Relaxed structures: Cu2CrSe4

One point defect at a time was put into Cu2CrSe4: Cu-on-Cr antisite; Cu vacancy; Cr-on-Cu antisite. The perfect cell has 35 atoms. Its lattice was held, and the atoms relaxed.

Cu2CrSe4 (I-42m), relaxed in rVV10:
{"group": "I-42m", "cell": {"a": 5.463, "c": 10.581}, "sites": [["Cr", "2a", 0, 0, 0], ["Cu", "4c", 0, 0.5, 0], ["Se", "8i", 0.234, 0.234, 0.135]]}

A neutral Cu-on-Cr antisite in Cu2CrSe4 (I-42m), 35-atom cell, relaxed in r2SCAN+rVV10:
{"group": "I-4", "cell": {"a": 12.028, "c": 10.548}, "sites": [["Cr", "8g", 0.0999, 0.6993, 0.4994], ["Cu", "2a", 0, 0, 0], ["Cu", "4f", 0, 0.5, 0.001], ["Cu", "8g", 0.0975, 0.1959, 0.0008], ["Cu", "8g", 0.1012, 0.201, 0.5003], ["Se", "8g", 0.0404, 0.3464, 0.3667], ["Se", "8g", 0.0476, 0.8602, 0.1432], ["Se", "8g", 0.0531, 0.8395, 0.6312], ["Se", "8g", 0.0584, 0.3509, 0.8706], ["Se", "8g", 0.2412, 0.7445, 0.3681]]}

A neutral Cu-on-Cr antisite in Cu2CrSe4 (I-42m), 35-atom cell, relaxed in rVV10:
{"group": "I-4", "cell": {"a": 12.216, "c": 10.581}, "sites": [["Cr", "8g", 0.0986, 0.6996, 0.5003], ["Cu", "2a", 0, 0, 0], ["Cu", "4f", 0, 0.5, 0.5001], ["Cu", "8g", 0.0978, 0.1971, 0.0013], ["Cu", "8g", 0.1017, 0.2003, 0.5009], ["Se", "8g", 0.0417, 0.3465, 0.3651], ["Se", "8g", 0.0492, 0.8572, 0.1443], ["Se", "8g", 0.0527, 0.84, 0.6347], ["Se", "8g", 0.0594, 0.3513, 0.8669], ["Se", "8g", 0.2386, 0.7441, 0.3642]]}

A neutral Cu vacancy in Cu2CrSe4 (I-42m), 35-atom cell, relaxed in r2SCAN+rVV10:
34
Lattice="8.0688 -2.6896 5.2738 -8.0688 2.6896 5.2738 -2.6896 -8.0688 5.2738" pbc="T T T"
Cr 0.001 -0.003 0.018
Se 1.432 -3.937 3.882
Se -1.448 -1.425 3.868
Se 3.941 -1.432 3.895
Cu -2.707 -5.39 5.269
Cu 2.672 -5.381 5.296
Cr -2.704 -2.687 5.26
Cu -0.015 -2.681 5.266
Cr 2.675 -2.682 5.286
Cu 5.371 -2.69 5.297
Cu -2.701 0.015 5.269
Se 1.349 -6.843 6.576
Se -6.759 1.467 6.581
Se -3.957 -6.812 6.701
Se -1.451 -3.942 6.657
Se 3.921 -3.931 6.69
Se -3.958 -1.433 6.656
Se 1.409 -1.425 6.675
Se 4.11 -6.64 9.141
Se -1.28 -6.633 9.169
Se -4.133 -4.116 9.159
Se 1.229 -4.128 9.156
Se -1.271 -1.258 9.158
Se -6.717 -6.584 9.273
Se -9.446 -4.171 9.279
Cu 2.676 -5.385 10.538
Cu -0.014 -8.067 10.555
Cr -5.408 -5.372 10.564
Cu -2.709 -5.376 10.573
Cr -0.013 -5.383 10.56
Cu -0.01 -2.684 10.57
Se 1.253 -6.64 11.949
Se -4.141 -6.632 11.976
Se -1.259 -4.134 11.965

A neutral Cu vacancy in Cu2CrSe4 (I-42m), 35-atom cell, relaxed in rVV10:
34
Lattice="8.1945 -2.7315 5.2905 -8.1945 2.7315 5.2905 -2.7315 -8.1945 5.2905" pbc="T T T"
Cr 0.01 -0.005 0.018
Se 1.455 -3.99 3.861
Se 4.003 -1.454 3.878
Se -1.476 -1.443 3.85
Cu -2.738 -5.477 5.286
Cu 2.704 -5.465 5.312
Cr -2.746 -2.73 5.276
Cu -0.015 -2.715 5.281
Cr 2.718 -2.722 5.303
Cu 5.459 -2.731 5.315
Cu -2.754 0.018 5.286
Se 1.348 -6.953 6.614
Se -6.84 1.494 6.614
Se -1.472 -3.998 6.709
Se 3.98 -3.992 6.739
Se -4.02 -1.461 6.709
Se 1.435 -1.448 6.73
Se -4.007 -6.923 6.754
Se 4.179 -6.747 9.14
Se -1.301 -6.737 9.169
Se -4.208 -4.184 9.157
Se 1.248 -4.201 9.151
Se -1.283 -1.275 9.156
Se -6.846 -6.679 9.289
Se -9.57 -4.243 9.29
Cu -0.014 -8.192 10.589
Cr -5.502 -5.454 10.599
Cu -2.756 -5.459 10.606
Cr -0.015 -5.468 10.594
Cu 2.718 -5.476 10.572
Cu -0.001 -2.726 10.602
Se -4.216 -6.73 12.045
Se 1.268 -6.743 12.02
Se -1.277 -4.198 12.03

A neutral Cr-on-Cu antisite in Cu2CrSe4 (I-42m), 35-atom cell, spin-polarized, relaxed in r2SCAN+rVV10:
{"group": "C2", "cell": {"a": 17.01, "b": 10.548, "c": 12.028, "beta": 135.0}, "sites": [["Cr", "2a", 0, 0.4016, 0], ["Cr", "2b", 0, 0.8989, 0.5], ["Cr", "4c", 0.1037, 0.8986, 0.8127], ["Cr", "4c", 0.1983, 0.4, 0.5958], ["Cu", "2b", 0, 0.4001, 0.5], ["Cu", "4c", 0.1002, 0.9011, 0.299], ["Cu", "4c", 0.1002, 0.4019, 0.2986], ["Cu", "4c", 0.1993, 0.3995, 0.0976], ["Cu", "4c", 0.2023, 0.8984, 0.1071], ["Se", "4c", 0.0401, 0.7646, 0.3848], ["Se", "4c", 0.0473, 0.5338, 0.9071], ["Se", "4c", 0.0535, 0.0312, 0.9027], ["Se", "4c", 0.0569, 0.2697, 0.4075], ["Se", "4c", 0.1404, 0.2689, 0.1861], ["Se", "4c", 0.1471, 0.0343, 0.7095], ["Se", "4c", 0.153, 0.5328, 0.6909], ["Se", "4c", 0.1628, 0.7653, 0.2193], ["Se", "4c", 0.2469, 0.7669, 0.9986], ["Se", "4c", 0.2476, 0.5328, 0.506]]}

A neutral Cr-on-Cu antisite in Cu2CrSe4 (I-42m), 35-atom cell, spin-polarized, relaxed in rVV10 (doubtful):
{"group": "C2", "cell": {"a": 17.275, "b": 10.581, "c": 12.216, "beta": 135.0}, "sites": [["Cr", "2a", 0, 0.3998, 0], ["Cr", "2b", 0, 0.9004, 0.5], ["Cr", "4c", 0.101, 0.8998, 0.8037], ["Cr", "4c", 0.1995, 0.4004, 0.5976], ["Cu", "2b", 0, 0.3988, 0.5], ["Cu", "4c", 0.0993, 0.4013, 0.2984], ["Cu", "4c", 0.1014, 0.9049, 0.303], ["Cu", "4c", 0.1991, 0.3957, 0.0984], ["Cu", "4c", 0.1996, 0.8985, 0.1037], ["Se", "4c", 0.0435, 0.7694, 0.3974], ["Se", "4c", 0.0488, 0.5349, 0.9091], ["Se", "4c", 0.0552, 0.0363, 0.8953], ["Se", "4c", 0.0592, 0.2655, 0.4111], ["Se", "4c", 0.1391, 0.2639, 0.1862], ["Se", "4c", 0.1437, 0.0302, 0.6973], ["Se", "4c", 0.1536, 0.5336, 0.6931], ["Se", "4c", 0.159, 0.7656, 0.2167], ["Se", "4c", 0.238, 0.7626, 0.9872], ["Se", "4c", 0.2451, 0.5379, 0.5043]]}
